Relaxed crystal structures

MnAu5 (Pmmn), relaxed in r2SCAN:
{"group": "Pmmn", "origin": 2, "cell": {"a": 3.952, "b": 8.861, "c": 5.903}, "sites": [["Mn", "2a", 0.25, 0.25, 0.1218], ["Au", "2a", 0.25, 0.25, 0.6276], ["Au", "4e", 0.25, 0.5841, 0.1203], ["Au", "4e", 0.25, 0.5893, 0.6299]]}

MnAu3Al (P21/m), relaxed in r2SCAN:
{"group": "P2_1/m", "cell": {"a": 4.757, "b": 4.749, "c": 7.64, "beta": 108.04}, "sites": [["Mn", "2e", 0.1415, 0.25, 0.2993], ["Au", "2e", 0.5476, 0.25, 0.1109], ["Au", "2e", 0.741, 0.25, 0.4986], ["Au", "2e", 0.936, 0.25, 0.887], ["Al", "2e", 0.3471, 0.25, 0.7098]]}

FeAu4 (I4/m), relaxed in r2SCAN:
{"group": "I4/m", "cell": {"a": 6.45, "c": 4.02}, "sites": [["Fe", "2a", 0, 0, 0], ["Au", "8h", 0.2052, 0.3968, 0]]}
